Relaxed point defects in Ba2InI (Cmcm)

Each is one defect in a periodic cell, named by the atoms that it adds and removes. Nearby atoms may have rearranged, and its site needn't be the most stable one. Unless it was free, the lattice is the bulk crystal's, which may come from another functional.

One I vacancy (Ba24I11In12), relaxed in r2SCAN+rVV10:
47
Lattice="0 0 10.8939 0 12.1169 0 -14.0699 -30.2923 0" pbc="T T T"
Ba -11.789 -19.936 1.362
I -9.28 -16.647 1.362
Ba -11.654 -13.827 1.362
Ba -7.043 -13.663 1.362
In -9.471 -11.092 1.362
Ba -7.027 -7.604 1.362
In -4.599 -5.034 1.362
Ba -2.281 -1.761 1.362
In 0 0.964 1.362
I -4.79 1.528 1.362
Ba -2.416 4.349 1.362
I 0 4.628 4.01
In 0 10.98 4.034
Ba -11.744 -22.659 4.075
I -9.431 -19.674 4.085
Ba -11.756 -16.633 4.069
In -9.362 -13.161 4.089
Ba -7.145 -10.414 4.104
In -4.708 -7.103 4.089
Ba -2.326 -4.483 4.075
Ba -6.925 -4.356 4.104
I -4.639 -1.499 4.085
Ba -2.314 1.543 4.069
Ba -11.769 -19.873 6.809
I -9.335 -16.657 6.809
Ba -11.683 -13.794 6.809
Ba -7.055 -13.672 6.809
In -9.429 -11.077 6.809
Ba -7.015 -7.614 6.809
In -4.641 -5.019 6.809
Ba -2.301 -1.697 6.809
In 0 1.011 6.809
I -4.735 1.518 6.809
Ba -2.387 4.381 6.809
I 0 7.551 6.809
Ba -11.744 -22.659 9.542
I -9.431 -19.674 9.532
Ba -11.756 -16.633 9.548
In -9.362 -13.161 9.528
Ba -7.145 -10.414 9.513
In -4.708 -7.103 9.528
Ba -2.326 -4.483 9.542
Ba -6.925 -4.356 9.513
I -4.639 -1.499 9.532
Ba -2.314 1.543 9.548
I 0 4.628 9.608
In 0 10.98 9.583
